Relaxed surfaces of MoIr2Ti3 (P-3m1)

Miller indices refer to the conventional cell with roughly a = 4.4 Å, c = 5.4 Å. A slab's termination, or an adsorbate's site, needn't be the most stable one. Unless it was free, the lattice is the bulk crystal's, which may come from another functional.

A (01-12) slab (10 Ir, 5 Mo and 15 Ti atoms), relaxed in r2SCAN:
30
Lattice="4.3862 0 0 0 9.3056 0 0 0 23.5108" pbc="T T F"
Ti 0 1.544 7.316
Ti 0 4.609 7.344
Mo 2.193 6.209 7.404
Ti 0 7.781 7.401
Ir 2.193 0.006 7.512
Ir 2.193 3.095 7.537
Ti 2.193 4.655 9.529
Ti 2.193 7.759 9.528
Mo 0 0.007 9.586
Ti 2.193 1.554 9.567
Ir 0 3.108 9.568
Ir 0 6.186 9.56
Ti 0 1.561 11.748
Ir 2.193 6.217 11.738
Mo 2.193 3.101 11.755
Ti 0 4.642 11.763
Ti 0 7.754 11.755
Ir 2.193 9.291 11.773
Ir 0 3.094 13.943
Ti 2.193 4.649 13.943
Mo 0 6.196 13.925
Ir 0 0.016 13.951
Ti 2.193 1.547 13.982
Ti 2.193 7.749 13.983
Ir 2.193 3.108 15.974
Ir 2.193 6.197 15.998
Ti 0 7.727 16.11
Mo 2.193 9.299 16.106
Ti 0 1.594 16.166
Ti 0 4.658 16.195

A (01-11) slab (20 Ir, 10 Mo and 30 Ti atoms), relaxed in r2SCAN:
60
Lattice="6.9366 0 0 2.7736 8.3225 0 0 0 30.2093" pbc="T T F"
Mo 6.913 0.154 7.632
Ti 2.172 1.572 8.009
Ti 3.525 5.746 8.023
Ir 5.529 7.363 8.546
Ir 4.198 3.232 8.55
Ti 6.306 4.827 8.843
Ti 4.882 0.659 8.919
Ir 6.984 2.351 9.449
Ir 8.348 6.424 9.437
Ti 2.094 3.913 9.83
Ti 3.46 8.108 9.93
Mo 2.778 1.383 10.48
Mo 4.167 5.536 10.46
Ti 4.854 3.008 10.959
Ti 6.224 7.163 10.968
Ir 5.543 0.462 11.508
Ir 6.94 4.626 11.45
Ti 7.622 2.089 11.995
Ti 9 6.239 11.987
Ir 2.751 3.708 12.509
Ir 4.15 7.856 12.548
Ti 3.476 1.152 13.034
Ti 4.868 5.311 13.025
Mo 5.546 2.78 13.558
Mo 6.937 6.931 13.564
Ti 6.229 0.233 14.091
Ti 7.615 4.401 14.078
Ir 1.398 1.848 14.58
Ir 2.784 6.004 14.579
Ti 3.464 3.472 15.102
Ti 4.854 7.626 15.108
Ir 4.146 0.928 15.629
Ir 5.534 5.094 15.63
Ti 6.253 2.542 16.119
Ti 7.639 6.697 16.131
Mo 8.318 4.168 16.645
Mo 2.773 8.318 16.651
Ti 2.068 1.623 17.175
Ti 3.451 5.787 17.185
Ir 4.168 3.242 17.661
Ir 5.568 7.39 17.7
Ti 4.859 0.687 18.214
Ti 6.255 4.859 18.222
Ir 6.939 2.313 18.702
Ir 8.314 6.472 18.759
Ti 2.095 3.935 19.242
Ti 3.464 8.09 19.25
Mo 2.767 1.393 19.729
Mo 4.151 5.562 19.749
Ti 4.858 2.99 20.279
Ti 6.224 7.186 20.38
Ir 5.497 0.424 20.761
Ir 6.907 4.674 20.772
Ti 7.599 2.117 21.29
Ti 8.948 6.271 21.366
Ir 2.789 3.735 21.664
Ir 4.12 7.866 21.659
Ti 3.373 1.203 22.2
Ti 4.793 5.352 22.186
Mo 5.569 2.621 22.578

A (10-14) slab (18 Ir, 9 Mo and 27 Ti atoms), relaxed in r2SCAN:
54
Lattice="4.3862 0 0 0 16.1167 0 0 0 24.8745" pbc="T T F"
Ti 2.193 4.505 7.465
Ti 2.193 9.997 7.458
Mo 2.193 12.564 7.493
Ti 2.193 15.291 7.469
Ir 2.193 1.783 7.638
Ir 2.193 7.19 7.624
Ti 0 0.958 8.544
Ir 0 3.692 8.617
Ti 0 6.31 8.578
Mo 0 9.059 8.635
Ti 0 11.683 8.648
Ir 0 14.399 8.62
Ti 2.193 2.676 9.906
Mo 2.193 5.359 9.926
Ti 2.193 8.084 9.884
Ir 2.193 10.766 9.936
Ti 2.193 13.412 9.863
Ir 2.193 16.069 9.903
Ti 0 4.469 11.127
Mo 0 1.77 11.158
Ir 0 7.176 11.174
Ti 0 9.853 11.173
Ir 0 12.524 11.177
Ti 0 15.204 11.158
Ti 2.193 0.871 12.41
Ti 2.193 6.269 12.437
Ir 2.193 8.959 12.42
Mo 2.193 14.327 12.437
Ir 2.193 3.578 12.454
Ti 2.193 11.666 12.464
Ir 0 0.014 13.698
Ti 0 2.685 13.701
Ir 0 5.362 13.701
Ti 0 8.069 13.747
Mo 0 10.767 13.716
Ti 0 13.45 13.717
Ir 2.193 1.772 14.939
Mo 2.193 7.179 14.949
Ti 2.193 4.454 14.991
Ti 2.193 9.862 14.968
Ir 2.193 12.585 14.972
Ti 2.193 15.243 15.012
Ti 0 0.855 16.226
Mo 0 3.479 16.24
Ti 0 6.228 16.297
Ir 0 8.845 16.257
Ti 0 11.58 16.331
Ir 0 14.255 16.255
Ir 2.193 10.755 17.237
Ir 2.193 5.348 17.251
Ti 2.193 2.541 17.416
Ti 2.193 8.033 17.409
Ti 2.193 13.363 17.405
Mo 2.193 16.09 17.382

A (12-32) slab (18 Ir, 9 Mo and 27 Ti atoms), relaxed in r2SCAN:
54
Lattice="6.9366 0 0 1.3894 10.1933 0 0 0 24.8514" pbc="T T F"
Ti 4.893 1.575 7.417
Ti 0.782 5.064 7.421
Ti 3.539 8.444 7.51
Mo 8.301 10.191 7.499
Ir 2.826 3.369 7.627
Ir 5.561 6.78 7.612
Ti 3.521 5.636 8.521
Ir 2.845 0.5 8.644
Ti 0.716 2.231 8.604
Mo 5.631 3.902 8.57
Ir 1.464 7.28 8.618
Ti 6.292 9.022 8.587
Ir 5.547 1.121 9.91
Ti 3.474 2.832 9.893
Ir 1.383 4.553 9.901
Ti 6.232 6.201 9.884
Mo 4.144 7.931 9.913
Ti 2.07 9.645 9.859
Ti 6.262 3.403 11.13
Ir 4.146 5.089 11.14
Ti 2.066 6.799 11.14
Ti 3.445 0 11.16
Mo 1.386 1.708 11.165
Ir 6.934 8.505 11.157
Ti 6.242 0.566 12.426
Ir 4.183 2.271 12.421
Mo 6.937 5.662 12.426
Ti 4.866 7.366 12.4
Ir 2.753 9.054 12.43
Ti 2.071 3.959 12.451
Ti 2.102 1.131 13.692
Ir 6.939 2.82 13.694
Ti 4.87 4.526 13.711
Ir 2.791 6.235 13.711
Ti 7.611 7.921 13.721
Mo 5.55 9.617 13.686
Ir 6.937 0.011 14.941
Mo 2.792 3.393 14.939
Ti 4.867 1.68 14.992
Ti 0.705 5.123 14.967
Ir 5.554 6.771 14.95
Ti 3.463 8.492 14.959
Ir 2.702 0.632 16.207
Ir 5.473 4.045 16.233
Ti 6.221 9.094 16.248
Ti 0.645 2.303 16.264
Ti 3.416 5.689 16.33
Mo 1.306 7.422 16.282
Ir 1.376 4.545 17.239
Ir 4.111 7.955 17.224
Ti 3.397 2.881 17.342
Mo 5.572 1.134 17.353
Ti 6.154 6.261 17.43
Ti 2.043 9.75 17.435

A (10-13) slab (28 Ir, 14 Mo and 42 Ti atoms), relaxed in r2SCAN:
84
Lattice="8.7725 0 0 2.1931 12.5992 0 0 0 26.041" pbc="T T F"
Mo 8.773 0.062 7.576
Ti 2.192 10.123 7.647
Ti 6.579 9.922 7.729
Ir 2.193 7.3 8.136
Ti 6.588 4.606 8.239
Ir 6.581 7.298 8.154
Ti 2.187 4.596 8.251
Ir 2.167 1.976 8.651
Ir 6.604 1.971 8.655
Ti 4.351 11.909 8.703
Ti 8.807 11.908 8.704
Mo 4.4 9.267 8.931
Mo 8.758 9.272 8.938
Ti 4.383 6.505 9.165
Ti 8.776 6.531 9.178
Ir 4.387 3.878 9.48
Ir 8.772 3.945 9.497
Ti 4.385 1.204 9.638
Ti 8.773 1.218 9.774
Ir 6.58 11.116 10.012
Ir 2.193 11.108 10.067
Ti 2.198 8.43 10.283
Ti 6.573 8.416 10.314
Mo 2.201 5.711 10.611
Mo 6.572 5.71 10.609
Ti 6.572 3.047 10.875
Ti 2.201 3.051 10.876
Ir 2.204 0.354 11.144
Ir 6.568 0.352 11.154
Ti 4.394 10.315 11.393
Ti 8.765 10.313 11.393
Ir 4.382 7.642 11.661
Ir 8.776 7.641 11.664
Ti 4.385 4.952 11.901
Ti 8.773 4.952 11.903
Mo 4.389 2.285 12.198
Mo 8.77 2.294 12.236
Ti 2.19 12.237 12.494
Ti 6.582 12.236 12.474
Ir 2.189 9.547 12.721
Ir 6.583 9.542 12.729
Ti 2.193 6.874 13.02
Ti 6.579 6.874 13.02
Ir 2.197 4.201 13.32
Ir 6.575 4.206 13.312
Ti 2.197 1.511 13.547
Ti 6.576 1.511 13.567
Mo 4.388 11.453 13.805
Mo 8.77 11.462 13.843
Ti 4.385 8.795 14.138
Ti 8.774 8.795 14.14
Ir 4.382 6.106 14.377
Ir 8.777 6.105 14.38
Ti 4.394 3.435 14.648
Ti 8.765 3.433 14.648
Ir 4.397 0.796 14.887
Ir 8.762 0.794 14.897
Ti 2.185 10.697 15.165
Ti 6.587 10.7 15.166
Mo 2.185 8.036 15.43
Mo 6.587 8.037 15.432
Ti 6.586 5.332 15.727
Ti 2.189 5.318 15.758
Ir 2.193 2.64 15.974
Ir 6.579 2.632 16.029
Ti 4.385 12.529 16.267
Ti 8.774 12.544 16.403
Ir 4.387 9.803 16.544
Ir 8.771 9.869 16.561
Ti 4.383 7.216 16.863
Ti 8.775 7.243 16.876
Mo 4.4 4.475 17.103
Mo 8.759 4.48 17.11
Ti 4.352 1.84 17.337
Ti 8.808 1.838 17.338
Ir 2.219 11.771 17.39
Ir 6.555 11.776 17.386
Ti 6.571 9.141 17.802
Ti 2.199 9.151 17.79
Ir 2.194 6.447 17.905
Ir 6.578 6.45 17.887
Ti 6.579 3.825 18.312
Ti 2.194 3.624 18.394
Mo 2.192 1.086 18.465

A (11-21) slab (24 Ir, 12 Mo and 36 Ti atoms), relaxed in r2SCAN:
72
Lattice="6.9366 0 0 1.3842 12.7136 0 0 0 26.8832" pbc="T T F"
Ti 3.544 11.338 7.503
Ir 5.561 2.42 7.913
Ir 2.864 8.778 7.974
Ti 6.353 12.623 8.071
Ti 2.107 6.319 8.154
Mo 5.527 10.174 8.307
Mo 1.35 3.629 8.482
Ti 0.695 1.183 8.722
Ti 4.864 7.39 8.675
Ir 1.431 11.315 9.031
Ir 4.099 4.949 9.125
Ti 3.463 2.317 9.304
Ti 7.616 8.698 9.305
Ir 6.944 6.112 9.736
Ir 4.171 12.461 9.703
Ti 6.235 3.544 10.038
Ti 3.493 9.845 10.079
Mo 5.559 0.92 10.422
Mo 2.765 7.269 10.425
Ti 2.062 4.669 10.708
Ti 6.239 11.074 10.695
Ir 5.558 8.463 11.037
Ir 1.41 2.114 11.091
Ti 4.843 5.886 11.401
Ti 2.076 12.253 11.408
Ir 1.361 9.684 11.729
Ir 4.141 3.311 11.769
Ti 3.489 0.759 12.102
Ti 7.632 7.089 12.079
Mo 4.166 10.905 12.422
Mo 6.931 4.534 12.45
Ti 6.237 1.984 12.752
Ti 3.451 8.328 12.752
Ir 2.788 5.741 13.111
Ir 6.95 12.098 13.11
Ti 6.239 9.529 13.418
Ti 2.084 3.183 13.465
Ir 1.373 0.614 13.773
Ir 5.536 6.971 13.772
Ti 4.872 4.384 14.131
Ti 2.087 10.728 14.131
Mo 1.393 8.178 14.433
Mo 4.158 1.807 14.462
Ti 0.691 5.622 14.804
Ti 4.835 11.953 14.781
Ir 4.183 9.401 15.114
Ir 6.962 3.027 15.154
Ti 6.248 0.459 15.475
Ti 3.48 6.825 15.482
Ir 2.765 4.249 15.846
Ir 6.914 10.598 15.792
Ti 2.085 1.638 16.188
Ti 6.262 8.043 16.175
Mo 5.558 5.442 16.459
Mo 2.764 11.792 16.461
Ti 4.83 2.867 16.804
Ti 2.088 9.168 16.845
Ir 1.379 6.6 17.147
Ir 4.152 0.251 17.18
Ti 0.707 4.014 17.578
Ti 4.86 10.394 17.579
Ir 4.225 7.762 17.758
Ir 6.892 1.397 17.852
Ti 3.46 5.322 18.208
Ti 7.629 11.529 18.161
Mo 6.973 9.083 18.401
Mo 2.796 2.538 18.576
Ti 6.216 6.393 18.729
Ti 1.97 0.089 18.812
Ir 5.46 3.934 18.909
Ir 2.762 10.292 18.97
Ti 4.779 1.374 19.38

A (10-12) slab (10 Ir, 5 Mo and 15 Ti atoms), relaxed in r2SCAN:
30
Lattice="4.3862 0 0 0 9.3056 0 0 0 24.9732" pbc="T T F"
Ti 2.193 8.628 7.484
Ir 0 4.257 7.591
Mo 2.193 6.347 8.122
Ti 0 1.708 8.167
Ti 2.193 3.709 8.808
Ir 0 8.372 8.814
Ir 2.193 1.068 9.482
Ti 0 5.764 9.535
Mo 0 3.103 10.292
Ti 2.193 7.74 10.299
Ti 0 0.507 11.026
Ir 2.193 5.174 11.037
Ti 2.193 2.565 11.717
Ir 0 7.226 11.769
Mo 2.193 0.002 12.487
Ti 0 4.655 12.487
Ir 0 2.084 13.204
Ti 2.193 6.745 13.256
Ir 2.193 4.136 13.936
Ti 0 8.803 13.948
Ti 2.193 1.569 14.674
Mo 0 6.207 14.681
Ti 0 3.546 15.438
Ir 2.193 8.241 15.491
Ir 0 0.938 16.159
Ti 2.193 5.6 16.165
Ti 0 7.601 16.806
Mo 2.193 2.963 16.851
Ir 0 5.052 17.382
Ti 2.193 0.682 17.489

A (02-21) slab (24 Ir, 12 Mo and 36 Ti atoms), relaxed in r2SCAN:
72
Lattice="8.7725 0 0 -2.1931 11.399 0 0 0 25.4575" pbc="T T F"
Mo 6.542 6.18 7.649
Ir -0.004 2.458 7.692
Ir 4.396 2.468 7.698
Ti 6.588 3.792 8.338
Ti 2.19 3.856 8.273
Ti -2.175 11.304 8.265
Ti 2.18 11.328 8.256
Ti 0.026 7.678 8.391
Ti 4.361 7.69 8.389
Mo 6.582 1.244 9.122
Mo 2.193 1.256 9.127
Ir 0.045 5.156 9.17
Ir 4.337 5.155 9.17
Ir 6.582 8.869 9.22
Ir 2.192 8.9 9.272
Ti 2.193 6.372 9.942
Ti 0.007 10.178 9.956
Ti 4.382 10.178 9.954
Ti 0.011 2.515 10.056
Ti 4.376 2.528 10.061
Ti 6.577 6.329 10.053
Ir 4.381 0.014 10.926
Ir 2.193 3.812 10.89
Mo 0.004 7.603 10.942
Mo 4.382 7.603 10.942
Ir -2.185 11.381 10.915
Ir 6.579 3.777 10.955
Ti 2.197 1.279 11.815
Ti 6.578 1.273 11.806
Ti 0.008 5.061 11.821
Ti 4.376 5.068 11.824
Ti 6.581 8.85 11.837
Ti 2.192 8.856 11.847
Mo 0.013 2.524 12.721
Mo 4.373 2.54 12.736
Ir 2.193 6.307 12.73
Ir 0 10.155 12.727
Ir 4.387 10.159 12.687
Ir 6.579 6.303 12.77
Ti 4.378 0.002 13.637
Ti 2.19 3.784 13.643
Ti 0.001 7.606 13.611
Ti 4.385 7.613 13.62
Ti -2.183 11.395 13.634
Ti 6.581 3.791 13.651
Ir 6.579 1.287 14.502
Ir 0.005 5.05 14.531
Ir 4.378 5.082 14.542
Mo 2.189 8.86 14.515
Mo 6.583 8.859 14.515
Ir 2.194 1.251 14.567
Ti 0.01 2.535 15.396
Ti 4.376 2.548 15.401
Ti 4.389 10.133 15.404
Ti 2.186 6.284 15.501
Ti 6.584 6.285 15.504
Ti 0 10.09 15.515
Ir 0.001 7.563 16.186
Ir 4.384 7.593 16.237
Mo 2.193 3.808 16.331
Mo 6.576 3.819 16.336
Ir -2.144 11.307 16.288
Ir 2.148 11.306 16.288
Ti 6.571 1.271 17.119
Ti 2.167 8.785 17.066
Ti 6.605 8.773 17.068
Ti 2.196 1.207 17.185
Ti 0.013 5.134 17.201
Ti 4.368 5.158 17.192
Ir -0.01 2.595 17.759
Ir 4.39 2.605 17.766
Mo 4.424 10.282 17.808
